Relaxed surfaces of Tl3VO4 (Imm2)

Miller indices refer to the conventional cell with roughly a = 6.1 Å, b = 8.3 Å, c = 6.2 Å. A slab's termination, or an adsorbate's site, needn't be the most stable one. Unless it was free, the lattice is the bulk crystal's, which may come from another functional.

A (011) slab (12 O, 9 Tl and 3 V atoms), relaxed in r2SCAN with the first 8 atoms held:
24
Lattice="5.8809 0 0 -2.9404 5.2448 0 0 0 28.7244" pbc="T T F"
Tl 0 3.411 12.381
Tl 2.94 1.587 13.591
O -1.497 4.662 13.967
O 1.497 4.662 13.967
O 0 1.71 14.598
V 0 0.008 14.715
Tl 0 3.792 15.989
O 2.94 4.742 16.344
Tl 2.94 4.601 7.601
O 1.492 0.921 8.738
O 4.388 0.921 8.738
Tl 0 2.947 8.816
V 2.94 1.358 9.574
O 2.94 3.076 9.739
O 2.94 0.595 11.082
Tl 2.94 5.156 11.29
Tl 2.94 1.815 17.211
O -1.449 2.825 18.759
O 1.449 2.825 18.759
Tl 0 0.004 18.885
O 2.94 0.028 19.015
V 0 3.566 19.406
Tl 2.94 1.912 20.794
O 0 3.361 21.024

A (101) slab (24 O, 18 Tl and 6 V atoms), relaxed in r2SCAN with the first 20 atoms held:
48
Lattice="8.2354 0 0 0 8.7634 0 0 0 27.6401" pbc="T T F"
Tl 2.182 2.489 11.64
Tl 6.053 2.489 11.64
Tl 1.936 6.87 11.64
Tl 6.3 6.87 11.64
O 4.118 0.707 12.046
O 0 5.088 12.046
V 4.118 0.444 13.756
V 0 4.826 13.756
Tl 0 0.648 13.94
Tl 4.118 5.03 13.94
O 0 3.151 14.186
O 4.118 7.532 14.186
O 2.708 1.158 14.402
O 5.527 1.158 14.402
O 1.409 5.539 14.402
O 6.826 5.539 14.402
Tl 1.936 2.924 16
Tl 6.3 2.924 16
Tl 2.182 7.306 16
Tl 6.053 7.306 16
O 0.083 0.238 7.72
Tl 6.561 1.968 7.68
O 4.035 4.62 7.72
Tl 5.792 6.35 7.68
V 0.119 0.027 9.376
V 3.999 4.408 9.376
Tl 3.939 0.298 9.489
Tl 0.178 4.679 9.489
O 4.206 2.738 9.832
O 8.147 7.12 9.832
O 7.016 0.959 9.957
O 5.337 5.341 9.957
O 1.597 0.596 10.077
O 2.521 4.978 10.077
O 8.181 1.068 16.443
O 4.172 5.45 16.443
V 0.204 0.968 18.142
V 3.913 5.35 18.142
O 1.876 1.18 18.504
O 2.241 5.562 18.504
O 4.419 3.86 18.805
O 7.934 8.242 18.805
O 7.606 2.289 18.867
O 4.747 6.671 18.867
Tl 5.381 1.819 19.637
Tl 6.972 6.201 19.637
Tl 1.777 3.376 19.822
Tl 2.341 7.757 19.822
